Relaxed crystal structures

MnCl3 (C2/c), relaxed in r2SCAN+U:
{"group": "C2/c", "cell": {"a": 10.762, "b": 5.997, "c": 6.798, "beta": 125.46}, "sites": [["Mn", "4c", 0.25, 0.25, 0], ["Cl", "4e", 0, 0.9079, 0.25], ["Cl", "8f", 0.1756, 0.4404, 0.2596]]}

Mn7S2Cl10 (C2/m), relaxed in r2SCAN+U:
{"group": "C2/m", "cell": {"a": 12.629, "b": 11.189, "c": 6.403, "beta": 104.81}, "sites": [["Mn", "2a", 0, 0, 0], ["Mn", "4i", 0.2458, 0, 0.7299], ["Mn", "8j", 0.2488, 0.158, 0.2595], ["S", "4i", 0.1303, 0, 0.3463], ["Cl", "8j", 0.1326, 0.1664, 0.8596], ["Cl", "4i", 0.137, 0.5, 0.8732], ["Cl", "8j", 0.1361, 0.3328, 0.3553]]}
